Relaxed structures: P63/mmc Nb2GaC(0001) on Fm-3m HfN(100)

6 cells of Nb2GaC(0001) on 5 of HfN(100), with [11-20] along [011]; the film is strained by +2.1% and −1.8% in the plane and −0.1% along its normal. The learned potential PET-MAD placed the film on the substrate, for up to three pairs of terminations. DFT then relaxed up to 6 Å on each side of the interface, with the rest of the substrate held and the rest of the film rigid, and the same atoms of each slab alone.

The interface (12 C, 12 Ga, 30 Hf, 30 N and 24 Nb atoms), relaxed in r2SCAN+rVV10:
108
Lattice="3.192 0 0 0 15.9599 0 0 0 38.4" pbc="T T F"
N 0.007 0 6.526
N 0.007 3.192 6.526
N 0.007 6.384 6.526
N 0.007 9.576 6.526
N 0.007 12.768 6.526
Hf 1.601 1.596 6.727
Hf 1.601 4.788 6.727
Hf 1.601 7.98 6.727
Hf 1.601 11.172 6.727
Hf 1.601 14.364 6.727
Hf 0.002 -0.001 8.886
N 1.6 1.595 8.865
Hf 0.002 3.191 8.886
N 1.6 4.787 8.865
Hf 0.002 6.383 8.886
N 1.6 7.979 8.865
Hf 0.002 9.575 8.886
N 1.6 11.171 8.865
Hf 0.002 12.767 8.886
N 1.6 14.363 8.865
N 0 0 11.138
Hf 1.596 1.596 11.138
N 0 3.192 11.138
Hf 1.596 4.788 11.138
N 0 6.384 11.138
Hf 1.596 7.98 11.138
N 0 9.576 11.138
Hf 1.596 11.172 11.138
N 0 12.768 11.138
Hf 1.596 14.364 11.138
Hf 3.188 -0.001 13.412
N 1.593 1.59 13.371
Hf 0.001 3.186 13.413
N 1.597 4.785 13.353
Hf 0 6.382 13.409
N 1.592 7.983 13.354
Hf 3.186 9.58 13.412
N 1.595 11.175 13.37
Hf 0.001 12.766 13.414
N 1.594 14.364 13.362
Hf 1.604 1.592 15.646
Hf 1.584 4.791 15.606
Hf 1.601 7.976 15.608
Hf 1.579 11.172 15.645
N 0.002 -0.001 15.726
N 0 3.192 15.711
N 3.189 6.384 15.697
N 3.185 9.572 15.708
N 3.185 12.76 15.731
Hf 1.594 14.356 15.652
N 1.595 14.359 17.821
N 1.638 1.661 17.874
N 1.551 4.818 17.858
Hf 0.006 6.386 17.943
N 1.629 7.943 17.861
N 1.546 11.098 17.875
Hf 0.029 3.234 17.973
Hf 3.127 9.54 17.981
Hf 3.071 0.004 18.074
Hf 0.116 12.752 18.081
Nb 0.891 4.956 20.484
Nb 2.298 7.741 20.491
Nb 2.28 2.239 20.59
Nb 0.867 10.468 20.602
Nb 2.367 13.096 20.818
Nb 0.767 15.613 20.825
C 2.425 5.901 21.699
C 0.746 8.594 21.731
C 0.745 3.215 21.781
C 2.434 11.25 21.875
C 2.377 0.574 21.96
C 0.759 13.88 22.051
Nb 2.376 4.136 22.991
Nb 0.789 6.768 22.951
Nb 2.382 9.41 23.009
Nb 0.776 1.507 23.116
Nb 0.801 12.06 23.134
Nb 2.36 14.775 23.209
Ga 2.378 2.322 25.245
Ga 0.782 4.982 25.245
Ga 2.378 7.642 25.245
Ga 0.782 10.302 25.245
Ga 2.378 12.962 25.245
Ga 0.782 15.622 25.245
Nb 0.783 1.457 27.405
Nb 2.379 4.117 27.405
Nb 0.783 6.777 27.405
Nb 2.379 9.437 27.405
Nb 0.783 12.097 27.405
Nb 2.379 14.757 27.405
C 2.378 0.579 28.628
C 0.782 3.239 28.628
C 2.378 5.899 28.628
C 0.782 8.559 28.628
C 2.378 11.219 28.628
C 0.782 13.879 28.628
Nb 2.38 2.361 29.85
Nb 0.784 5.021 29.85
Nb 2.38 7.681 29.85
Nb 0.784 10.341 29.85
Nb 2.38 13.001 29.85
Nb 0.784 15.661 29.85
Ga 0.785 1.489 31.948
Ga 2.381 4.149 31.948
Ga 0.785 6.809 31.948
Ga 2.381 9.469 31.948
Ga 0.785 12.129 31.948
Ga 2.381 14.789 31.948

The strained slab of P63/mmc Nb2GaC(0001) alone (12 C, 12 Ga and 24 Nb atoms), relaxed in r2SCAN+rVV10:
48
Lattice="3.192 0 0 0 15.9599 0 0 0 25.6" pbc="T T F"
Nb 2.371 2.367 7.159
Nb 0.775 5.027 7.159
Nb 2.371 7.687 7.159
Nb 0.775 10.347 7.159
Nb 2.371 13.007 7.159
Nb 0.775 15.666 7.159
C 2.371 0.583 8.299
C 0.775 3.243 8.299
C 2.371 5.903 8.299
C 0.775 8.563 8.299
C 2.371 11.223 8.299
C 0.775 13.883 8.299
Nb 0.775 1.464 9.537
Nb 2.371 4.124 9.537
Nb 0.775 6.784 9.537
Nb 2.371 9.444 9.537
Nb 0.775 12.104 9.537
Nb 2.371 14.764 9.537
Ga 2.371 2.324 11.714
Ga 0.775 4.984 11.714
Ga 2.371 7.644 11.714
Ga 0.775 10.304 11.714
Ga 2.371 12.964 11.714
Ga 0.775 15.624 11.714
Nb 0.775 1.459 13.874
Nb 2.372 4.119 13.874
Nb 0.775 6.779 13.874
Nb 2.372 9.439 13.874
Nb 0.775 12.099 13.874
Nb 2.372 14.759 13.874
C 2.371 0.581 15.097
C 0.775 3.241 15.097
C 2.371 5.901 15.097
C 0.775 8.561 15.097
C 2.371 11.221 15.097
C 0.775 13.881 15.097
Nb 2.373 2.363 16.319
Nb 0.777 5.023 16.319
Nb 2.373 7.683 16.319
Nb 0.777 10.343 16.319
Nb 2.373 13.003 16.319
Nb 0.777 15.663 16.319
Ga 0.778 1.491 18.418
Ga 2.374 4.151 18.418
Ga 0.778 6.811 18.418
Ga 2.374 9.471 18.418
Ga 0.778 12.131 18.418
Ga 2.374 14.791 18.418

The interface (12 C, 12 Ga, 30 Hf, 30 N and 24 Nb atoms), relaxed in r2SCAN+rVV10:
108
Lattice="3.192 0 0 0 15.9599 0 0 0 40.32" pbc="T T F"
N 0.007 0 7.393
N 0.007 3.192 7.393
N 0.007 6.384 7.393
N 0.007 9.576 7.393
N 0.007 12.768 7.393
Hf 1.601 1.596 7.594
Hf 1.601 4.788 7.594
Hf 1.601 7.98 7.594
Hf 1.601 11.172 7.594
Hf 1.601 14.364 7.594
N 1.6 1.595 9.732
N 1.6 4.787 9.732
N 1.6 7.979 9.732
N 1.6 11.171 9.732
N 1.6 14.363 9.732
Hf 0.002 -0.001 9.754
Hf 0.002 3.191 9.754
Hf 0.002 6.383 9.754
Hf 0.002 9.575 9.754
Hf 0.002 12.767 9.754
N 0 0 12.005
Hf 1.596 1.596 12.005
N 0 3.192 12.005
Hf 1.596 4.788 12.005
N 0 6.384 12.005
Hf 1.596 7.98 12.005
N 0 9.576 12.005
Hf 1.596 11.172 12.005
N 0 12.768 12.005
Hf 1.596 14.364 12.005
N 1.596 1.599 14.245
N 1.596 4.783 14.231
N 1.596 7.985 14.234
N 1.596 11.171 14.24
N 1.596 14.366 14.23
Hf 0 0 14.281
Hf 0 3.191 14.259
Hf 0 6.384 14.283
Hf 0 9.58 14.276
Hf 0 12.768 14.283
Hf 1.596 1.607 16.545
Hf 1.596 4.762 16.516
Hf 1.596 8.007 16.517
Hf 1.596 11.174 16.54
Hf 1.596 14.369 16.515
N 0 0.008 16.601
N 0 3.185 16.588
N 0 6.381 16.571
N 0 9.588 16.621
N 0 12.769 16.619
N 1.597 1.593 18.687
N 1.597 4.804 18.656
N 1.596 7.938 18.699
N 1.597 11.198 18.683
N 1.596 14.358 18.677
Hf 0 6.387 18.809
Hf 0 -0.001 18.936
Hf 0 12.792 18.96
Hf 0.001 9.634 19.095
Hf 0.001 3.172 19.155
Ga 1.599 9.172 21.537
Ga 3.19 14.605 21.487
Ga 0.003 1.216 21.552
Ga 1.599 3.589 21.582
Ga 0.003 6.017 21.579
Ga 0.002 11.544 21.592
Nb 1.6 0.021 23.733
Nb 0.004 8.03 23.714
Nb 0.004 2.715 23.832
Nb 1.6 5.337 23.802
Nb 1.6 10.719 23.827
Nb 0.005 13.331 23.826
C 1.6 7.162 24.944
C 1.6 1.805 24.99
C 0.004 4.496 25.027
C 0.004 9.799 24.982
C 1.601 12.495 25.027
C 0.004 15.141 24.991
Nb 0.004 0.947 26.216
Nb 1.6 3.612 26.238
Nb 0.004 6.295 26.197
Nb 1.6 8.926 26.205
Nb 0.004 11.589 26.239
Nb 1.6 14.268 26.226
Ga 1.6 0.101 28.371
Ga 0.004 2.761 28.371
Ga 1.6 5.421 28.371
Ga 0.004 8.081 28.371
Ga 1.6 10.741 28.371
Ga 0.004 13.401 28.371
Nb 0.005 0.965 30.53
Nb 1.601 3.625 30.53
Nb 0.005 6.285 30.53
Nb 1.601 8.944 30.53
Nb 0.005 11.604 30.53
Nb 1.601 14.264 30.53
C 1.6 1.837 31.737
C 0.004 4.497 31.737
C 1.6 7.157 31.737
C 0.004 9.816 31.737
C 1.6 12.476 31.737
C 0.004 15.136 31.737
Nb 1.598 0.053 32.897
Nb 0.002 2.713 32.897
Nb 1.598 5.373 32.897
Nb 0.002 8.033 32.897
Nb 1.598 10.693 32.897
Nb 0.002 13.353 32.897

The strained slab of P63/mmc Nb2GaC(0001) alone (12 C, 12 Ga and 24 Nb atoms), relaxed in r2SCAN+rVV10:
48
Lattice="3.192 0 0 0 15.9599 0 0 0 25.6" pbc="T T F"
Ga 0.013 0.926 7.148
Ga 1.609 3.586 7.148
Ga 0.013 6.245 7.148
Ga 1.609 8.905 7.148
Ga 0.013 11.565 7.148
Ga 1.609 14.226 7.148
Nb 1.607 0.048 9.316
Nb 0.011 2.708 9.316
Nb 1.607 5.368 9.316
Nb 0.011 8.028 9.316
Nb 1.607 10.688 9.316
Nb 0.011 13.348 9.316
C 1.608 1.831 10.531
C 0.012 4.491 10.531
C 1.608 7.151 10.531
C 0.012 9.811 10.531
C 1.608 12.471 10.531
C 0.012 15.131 10.531
Nb 0.012 0.952 11.743
Nb 1.608 3.612 11.743
Nb 0.012 6.272 11.743
Nb 1.608 8.932 11.743
Nb 0.012 11.592 11.743
Nb 1.608 14.252 11.743
Ga 1.607 0.096 13.889
Ga 0.011 2.756 13.889
Ga 1.607 5.416 13.889
Ga 0.011 8.076 13.889
Ga 1.607 10.736 13.889
Ga 0.011 13.396 13.889
Nb 0.012 0.96 16.048
Nb 1.608 3.62 16.048
Nb 0.012 6.28 16.048
Nb 1.608 8.94 16.048
Nb 0.012 11.6 16.048
Nb 1.608 14.26 16.048
C 1.607 1.832 17.255
C 0.011 4.492 17.255
C 1.607 7.152 17.255
C 0.011 9.812 17.255
C 1.607 12.472 17.255
C 0.011 15.132 17.255
Nb 1.605 0.048 18.415
Nb 0.009 2.708 18.415
Nb 1.605 5.368 18.415
Nb 0.009 8.028 18.415
Nb 1.605 10.688 18.415
Nb 0.009 13.348 18.415
